Relaxed structures: P-3m1 MgCl2(0001) on P63/m Ba4Ta2O9(0001)

6 cells of MgCl2(0001) on 2 of Ba4Ta2O9(0001), with [1-100] along [11-20]; the film is strained by −3.1% and −3.1% in the plane and +3.4% along its normal. The learned potential PET-MAD placed the film on the substrate, for up to three pairs of terminations. DFT then relaxed up to 6 Å on each side of the interface, with the rest of the substrate held and the rest of the film rigid, and the same atoms of each slab alone.

The interface (24 Ba, 48 Cl, 24 Mg, 54 O and 12 Ta atoms), relaxed in r2SCAN+rVV10:
162
Lattice="6.0695 0 0 0 10.5126 0 0 0 60.48" pbc="T T F"
Ba 0.036 10.47 6.59
O 2.014 10.033 7.906
O 5.711 1.758 8.075
O 1.551 4.026 8.125
O 2.607 7.179 8.101
O 4.799 9.132 8.068
O 4.758 4.54 8.156
Ba 0.042 6.808 8.421
Ba 3.032 1.915 8.548
Ta 6.051 3.471 8.931
Ta 3.088 8.76 8.909
Ba 3.043 5.264 10.248
O 1.175 2.469 10.439
O 0.258 5 10.411
O 4.215 7.766 10.404
O 1.602 8.309 10.374
O 3.35 10.291 10.408
Ba 6.066 0.001 10.505
O 4.607 2.931 10.451
Ta 0 3.504 11.901
Ta 3.035 8.761 11.901
Ba 3.035 1.752 12.349
Ba 0 7.008 12.349
O 5.654 1.862 12.745
O 1.63 3.966 12.745
O 4.855 4.685 12.745
O 2.619 7.118 12.745
O 4.665 9.222 12.745
O 1.82 9.941 12.745
Ba 0 0 14.52
Ba 3.035 5.256 14.52
O 4.249 0.571 16.294
O 1.405 1.291 16.294
O 3.45 3.394 16.294
O 1.214 5.827 16.294
O 4.439 6.547 16.294
O 0.415 8.651 16.294
Ba 0 3.504 16.69
Ba 3.035 8.761 16.69
Ta 3.035 1.752 17.138
Ta 0 7.008 17.138
Ba 0 0 18.624
O 2.745 0.235 18.624
O 4.494 2.26 18.624
O 1.866 2.762 18.624
Ba 3.035 5.256 18.624
O 5.779 5.491 18.624
O 1.459 7.516 18.624
O 4.9 8.018 18.624
Ta 3.035 1.752 20.11
Ta 0 7.008 20.11
Ba 0 3.504 20.557
Ba 3.035 8.761 20.557
O 4.249 0.571 20.954
O 1.405 1.291 20.954
O 3.45 3.394 20.954
O 1.214 5.827 20.954
O 4.439 6.547 20.954
O 0.415 8.651 20.954
Ba 0 0 22.728
Ba 3.035 5.256 22.728
O 5.654 1.862 24.502
O 1.63 3.966 24.502
O 4.855 4.685 24.502
O 2.619 7.118 24.502
O 4.665 9.222 24.502
O 1.82 9.941 24.502
Ba 3.035 1.752 24.899
Ba 0 7.008 24.899
Ta 3.034 8.764 25.333
Ta 0.001 3.503 25.354
Ba 3.025 5.266 26.711
O 1.167 2.486 26.841
O 0.321 5.029 26.832
O 4.205 7.736 26.814
O 1.569 8.208 26.788
O 3.302 10.26 26.83
O 4.634 3.05 26.885
Ba 0.008 0.002 26.959
Ta 0.052 3.494 28.339
Ta 3.015 8.743 28.315
Ba 6.068 7.19 28.681
Ba 3.076 1.552 28.793
O 1.779 3.844 29.14
O 2.65 7.029 29.149
O 1.716 9.817 29.091
O 5.624 1.941 29.195
O 4.575 9.283 29.155
O 5.098 4.806 29.328
Ba 3.091 5.191 30.588
Cl 1.104 1.701 33.226
Cl 1.102 8.642 33.23
Cl 4.152 10.428 33.201
Cl 4.129 3.439 33.31
Cl 1.061 5.173 33.331
Cl 4.129 6.909 33.313
Mg 5.157 1.635 34.632
Mg 5.158 8.711 34.639
Mg 2.125 10.43 34.572
Mg 2.089 3.389 34.719
Mg 2.087 6.954 34.723
Mg 5.121 5.172 34.779
Cl 0.12 10.43 36.047
Cl 3.134 1.638 36.064
Cl 0.067 3.39 36.114
Cl 3.082 5.171 36.128
Cl 0.066 6.954 36.119
Cl 3.131 8.708 36.065
Cl 1.082 1.666 39.209
Cl 4.117 3.418 39.209
Cl 1.082 5.17 39.209
Cl 4.117 6.922 39.209
Cl 1.082 8.675 39.209
Cl 4.117 10.427 39.209
Mg 5.129 1.667 40.618
Mg 2.094 3.419 40.618
Mg 5.129 5.171 40.618
Mg 2.094 6.923 40.618
Mg 5.129 8.675 40.618
Mg 2.094 10.428 40.618
Cl 3.105 1.666 42.027
Cl 0.07 3.418 42.027
Cl 3.105 5.171 42.027
Cl 0.07 6.923 42.027
Cl 3.105 8.675 42.027
Cl 0.07 10.427 42.027
Cl 1.082 1.666 45.249
Cl 4.117 3.418 45.249
Cl 1.082 5.17 45.249
Cl 4.117 6.922 45.249
Cl 1.082 8.675 45.249
Cl 4.117 10.427 45.249
Mg 5.129 1.667 46.658
Mg 2.094 3.419 46.658
Mg 5.129 5.171 46.658
Mg 2.094 6.923 46.658
Mg 5.129 8.675 46.658
Mg 2.094 10.428 46.658
Cl 3.105 1.666 48.068
Cl 0.07 3.418 48.068
Cl 3.105 5.171 48.068
Cl 0.07 6.923 48.068
Cl 3.105 8.675 48.068
Cl 0.07 10.427 48.068
Cl 1.079 1.668 51.133
Cl 4.114 3.42 51.133
Cl 1.079 5.173 51.133
Cl 4.114 6.925 51.133
Cl 1.079 8.677 51.133
Cl 4.114 10.429 51.133
Mg 5.126 1.672 52.541
Mg 2.091 3.424 52.541
Mg 5.126 5.176 52.541
Mg 2.091 6.928 52.541
Mg 5.126 8.681 52.541
Mg 2.091 10.433 52.541
Cl 3.103 1.669 53.958
Cl 0.068 3.421 53.958
Cl 3.103 5.173 53.958
Cl 0.068 6.926 53.958
Cl 3.103 8.678 53.958
Cl 0.068 10.43 53.958

The strained slab of P-3m1 MgCl2(0001) alone (48 Cl and 24 Mg atoms), relaxed in r2SCAN+rVV10:
72
Lattice="6.0695 0 0 0 10.5126 0 0 0 34.56" pbc="T T F"
Cl 1.088 1.663 6.943
Cl 4.122 3.413 6.94
Cl 1.089 5.166 6.944
Cl 4.128 6.92 6.945
Cl 1.09 8.672 6.94
Cl 4.124 10.423 6.943
Mg 5.135 1.665 8.357
Mg 2.099 3.416 8.357
Mg 5.134 5.168 8.358
Mg 2.102 6.923 8.355
Mg 5.137 8.675 8.358
Mg 2.099 10.426 8.356
Cl 3.113 1.664 9.764
Cl 0.078 3.415 9.762
Cl 3.11 5.169 9.761
Cl 0.082 6.92 9.763
Cl 3.113 8.675 9.761
Cl 0.079 10.427 9.764
Cl 1.089 1.665 12.871
Cl 4.124 3.417 12.871
Cl 1.089 5.17 12.871
Cl 4.124 6.922 12.871
Cl 1.089 8.674 12.871
Cl 4.124 10.426 12.871
Mg 5.135 1.666 14.28
Mg 2.101 3.418 14.28
Mg 5.135 5.171 14.28
Mg 2.101 6.923 14.28
Mg 5.135 8.675 14.28
Mg 2.101 10.427 14.28
Cl 3.112 1.666 15.689
Cl 0.077 3.418 15.689
Cl 3.112 5.17 15.689
Cl 0.077 6.922 15.689
Cl 3.112 8.674 15.689
Cl 0.077 10.426 15.689
Cl 1.089 1.665 18.911
Cl 4.124 3.417 18.911
Cl 1.089 5.17 18.911
Cl 4.124 6.922 18.911
Cl 1.089 8.674 18.911
Cl 4.124 10.426 18.911
Mg 5.135 1.666 20.32
Mg 2.101 3.418 20.32
Mg 5.135 5.171 20.32
Mg 2.101 6.923 20.32
Mg 5.135 8.675 20.32
Mg 2.101 10.427 20.32
Cl 3.112 1.666 21.73
Cl 0.077 3.418 21.73
Cl 3.112 5.17 21.73
Cl 0.077 6.922 21.73
Cl 3.112 8.674 21.73
Cl 0.077 10.426 21.73
Cl 1.086 1.668 24.796
Cl 4.12 3.42 24.796
Cl 1.086 5.172 24.796
Cl 4.12 6.924 24.796
Cl 1.086 8.676 24.796
Cl 4.12 10.428 24.796
Mg 5.132 1.671 26.203
Mg 2.098 3.424 26.203
Mg 5.132 5.176 26.203
Mg 2.098 6.928 26.203
Mg 5.132 8.68 26.203
Mg 2.098 10.432 26.203
Cl 3.11 1.669 27.62
Cl 0.075 3.421 27.62
Cl 3.11 5.173 27.62
Cl 0.075 6.925 27.62
Cl 3.11 8.677 27.62
Cl 0.075 10.429 27.62
